Relaxed crystal structures

Ca2Fe7Ge5 (I4/mmm), relaxed in PBEsol:
{"group": "I4/mmm", "cell": {"a": 3.9, "c": 26.79}, "sites": [["Ca", "4e", 0, 0, 0.3489], ["Fe", "2a", 0, 0, 0], ["Fe", "8g", 0, 0.5, 0.0533], ["Fe", "4d", 0, 0.5, 0.25], ["Ge", "2b", 0, 0, 0.5], ["Ge", "4e", 0, 0, 0.1032], ["Ge", "4e", 0, 0, 0.2014]]}
